Relaxed crystal structures

Ti3Sb (P63/mmc), relaxed in PBE:
{"group": "P6_3/mmc", "cell": {"a": 5.876, "c": 4.76}, "sites": [["Ti", "6h", 0.8374, 0.6748, 0.25], ["Sb", "2c", "1/3", "2/3", 0.25]]}

Ti3Sb (Cmcm), relaxed in PBE:
{"group": "Cmcm", "cell": {"a": 6.196, "b": 9.683, "c": 4.746}, "sites": [["Sb", "4c", 0, 0.3314, 0.25], ["Ti", "4c", 0, 0.8689, 0.25], ["Ti", "8g", 0.2656, 0.0954, 0.25]]}

Ti3Sb (I4/mcm), relaxed in PBE:
{"group": "I4/mcm", "cell": {"a": 10.572, "c": 5.255}, "sites": [["Ti", "4b", 0, 0.5, 0.25], ["Ti", "4a", 0, 0, 0.25], ["Ti", "16k", 0.0761, 0.2164, 0], ["Sb", "8h", 0.1626, 0.6626, 0]]}

Ti3Sb (Fm-3m), relaxed in PBE:
{"group": "Fm-3m", "cell": {"a": 6.553}, "sites": [["Sb", "4a", 0, 0, 0], ["Ti", "4b", 0.5, 0.5, 0.5], ["Ti", "8c", 0.25, 0.25, 0.25]]}

Ti3Nb3Sb2 (R32), relaxed in PBE:
{"group": "R32", "cell": {"a": 7.457, "c": 9.046}, "sites": [["Ti", "9d", 0.74, 0, 0], ["Nb", "9e", 0.2464, 0, 0.5], ["Sb", "6c", 0, 0, 0.2431]]}

Ti6IrSb (Pm-3), relaxed in PBE:
{"group": "Pm-3", "cell": {"a": 5.113}, "sites": [["Sb", "1a", 0, 0, 0], ["Ir", "1b", 0.5, 0.5, 0.5], ["Ti", "6f", 0.2619, 0, 0.5]]}

ZrTi5Sb2 (P-4m2), relaxed in PBE:
{"group": "P-4m2", "cell": {"a": 5.308, "c": 5.267}, "sites": [["Zr", "1a", 0, 0, 0], ["Ti", "1d", 0, 0, 0.5], ["Ti", "4k", 0.2537, 0.5, 0.246], ["Sb", "2g", 0, 0.5, 0.7416]]}

Ti6BiSb (R-3), relaxed in PBE:
{"group": "R-3", "cell": {"a": 7.322, "c": 9.453}, "sites": [["Sb", "3a", 0, 0, 0], ["Bi", "3b", 0, 0, 0.5], ["Ti", "18f", 0.9985, 0.7597, 0.2483]]}

Ti6SnSb (Pm-3), relaxed in PBE:
{"group": "Pm-3", "cell": {"a": 5.233}, "sites": [["Sb", "1a", 0, 0, 0], ["Sn", "1b", 0.5, 0.5, 0.5], ["Ti", "6f", 0.2503, 0, 0.5]]}

TiVSb (P-3m1), relaxed in PBE:
{"group": "P-3m1", "cell": {"a": 4.654, "c": 5.559}, "sites": [["Ti", "1a", 0, 0, 0], ["Ti", "1b", 0, 0, 0.5], ["V", "2d", "1/3", "2/3", 0.209], ["Sb", "2d", "1/3", "2/3", 0.7164]]}
